Relaxed structures: Fm-3m CdF2(111) on Fm-3m Xe(111)

4 cells of CdF2(111) on 3 of Xe(111), with [1-10] along [1-21]; the film is strained by −1.4% and −1.4% in the plane and +2.1% along its normal. The learned potential PET-MAD placed the film on the substrate, for up to three pairs of terminations. DFT then relaxed up to 6 Å on each side of the interface, with the rest of the substrate held and the rest of the film rigid, and the same atoms of each slab alone.

The interface (24 Cd, 48 F and 18 Xe atoms), relaxed in r2SCAN+rVV10:
90
Lattice="0 7.4966 0 -6.4922 -3.7483 0 0 0 51.84" pbc="T T F"
Xe -2.173 1.24 6.644
Xe -4.337 4.989 6.644
Xe -0.009 4.989 6.644
Xe -2.176 -1.25 10.257
Xe -4.34 2.498 10.257
Xe -0.012 2.498 10.257
Xe -4.328 0 13.867
Xe 0 0 13.867
Xe -2.164 3.748 13.867
Xe -4.328 -2.499 17.401
Xe -2.164 1.249 17.401
Xe 0 4.998 17.401
Xe -6.47 -1.239 21.04
Xe -4.284 2.547 21.026
Xe -2.099 6.255 21.033
Xe -4.246 0.056 24.479
Xe -6.405 -3.687 24.847
Xe -2.079 3.808 24.868
F -0.988 1.965 27.736
F -4.223 3.833 27.736
F -0.99 5.698 27.735
F -4.23 0.086 27.768
Cd -6.395 -3.665 28.536
Cd -3.147 -1.792 28.557
Cd -6.398 0.084 28.556
Cd -3.147 1.962 28.556
F -5.317 -1.796 29.351
F -2.06 0.085 29.352
F -5.315 1.964 29.351
F -2.066 3.833 29.358
F -6.395 -3.662 30.906
F -3.149 -1.789 30.908
F -6.394 0.085 30.907
F -3.149 1.957 30.907
Cd -5.314 -1.791 31.707
Cd -2.064 0.085 31.707
Cd -5.314 1.961 31.706
Cd -2.067 3.833 31.71
F -4.23 0.085 32.504
F -0.984 1.96 32.507
F -4.229 3.834 32.506
F -0.985 5.705 32.507
F -5.313 -1.789 34.058
F -2.067 0.085 34.058
F -5.313 1.959 34.058
F -2.067 3.833 34.058
Cd -4.231 0.084 34.861
Cd -0.985 1.958 34.861
Cd -4.231 3.832 34.861
Cd -0.985 5.706 34.861
F -6.395 -3.664 35.664
F -3.149 -1.79 35.664
F -6.395 0.084 35.664
F -3.149 1.958 35.664
F -4.231 0.085 37.228
F -0.984 1.959 37.228
F -4.231 3.833 37.228
F -0.984 5.707 37.228
Cd -6.395 -3.664 38.031
Cd -3.149 -1.79 38.031
Cd -6.395 0.084 38.031
Cd -3.149 1.958 38.031
F -5.313 -1.79 38.834
F -2.067 0.084 38.834
F -5.313 1.958 38.834
F -2.067 3.832 38.834
F -6.394 -3.662 40.382
F -3.147 -1.788 40.382
F -6.394 0.086 40.382
F -3.147 1.96 40.382
Cd -5.311 -1.789 41.185
Cd -2.065 0.085 41.185
Cd -5.311 1.959 41.185
Cd -2.065 3.833 41.185
F -4.229 0.086 41.974
F -0.983 1.96 41.974
F -4.229 3.834 41.974
F -0.983 5.708 41.974
F -5.311 -1.79 43.523
F -2.065 0.084 43.523
F -5.311 1.958 43.523
F -2.065 3.832 43.523
Cd -4.227 0.085 44.344
Cd -0.981 1.959 44.344
Cd -4.227 3.833 44.344
Cd -0.981 5.707 44.344
F -6.391 -3.662 45.157
F -3.145 -1.788 45.157
F -6.391 0.086 45.157
F -3.145 1.96 45.157

The strained slab of Fm-3m CdF2(111) alone (24 Cd and 48 F atoms), relaxed in r2SCAN+rVV10:
72
Lattice="0 7.4966 0 -6.4922 -3.7483 0 0 0 30.72" pbc="T T F"
F -4.231 0.086 6.657
F -0.984 1.96 6.657
F -4.23 3.835 6.657
F -0.984 5.709 6.657
Cd -6.394 -3.662 7.471
Cd -3.148 -1.788 7.47
Cd -6.395 0.086 7.47
Cd -3.148 1.96 7.471
F -5.312 -1.788 8.27
F -2.066 0.086 8.27
F -5.312 1.96 8.27
F -2.067 3.834 8.27
F -6.395 -3.663 9.824
F -3.149 -1.788 9.824
F -6.395 0.086 9.824
F -3.149 1.96 9.824
Cd -5.313 -1.788 10.626
Cd -2.067 0.086 10.626
Cd -5.313 1.96 10.626
Cd -2.067 3.834 10.626
F -4.231 0.086 11.424
F -0.985 1.96 11.424
F -4.231 3.834 11.424
F -0.985 5.708 11.424
F -5.313 -1.789 12.976
F -2.067 0.086 12.976
F -5.313 1.96 12.976
F -2.067 3.834 12.976
Cd -4.231 0.085 13.778
Cd -0.985 1.959 13.778
Cd -4.231 3.833 13.778
Cd -0.985 5.707 13.778
F -6.395 -3.664 14.581
F -3.149 -1.789 14.581
F -6.395 0.085 14.581
F -3.149 1.959 14.581
F -4.231 0.085 16.146
F -0.985 1.96 16.146
F -4.231 3.834 16.146
F -0.985 5.708 16.146
Cd -6.396 -3.664 16.949
Cd -3.149 -1.789 16.949
Cd -6.396 0.085 16.949
Cd -3.149 1.959 16.949
F -5.313 -1.789 17.752
F -2.067 0.085 17.752
F -5.313 1.959 17.752
F -2.067 3.833 17.752
F -6.394 -3.661 19.299
F -3.148 -1.787 19.299
F -6.394 0.087 19.299
F -3.148 1.961 19.299
Cd -5.312 -1.788 20.103
Cd -2.066 0.086 20.103
Cd -5.312 1.96 20.103
Cd -2.066 3.834 20.103
F -4.229 0.087 20.892
F -0.983 1.961 20.892
F -4.229 3.835 20.892
F -0.983 5.709 20.892
F -5.312 -1.789 22.441
F -2.066 0.085 22.441
F -5.312 1.959 22.441
F -2.066 3.833 22.441
Cd -4.227 0.086 23.262
Cd -0.981 1.96 23.262
Cd -4.227 3.834 23.262
Cd -0.981 5.708 23.262
F -6.392 -3.662 24.074
F -3.146 -1.787 24.074
F -6.392 0.087 24.074
F -3.146 1.961 24.074
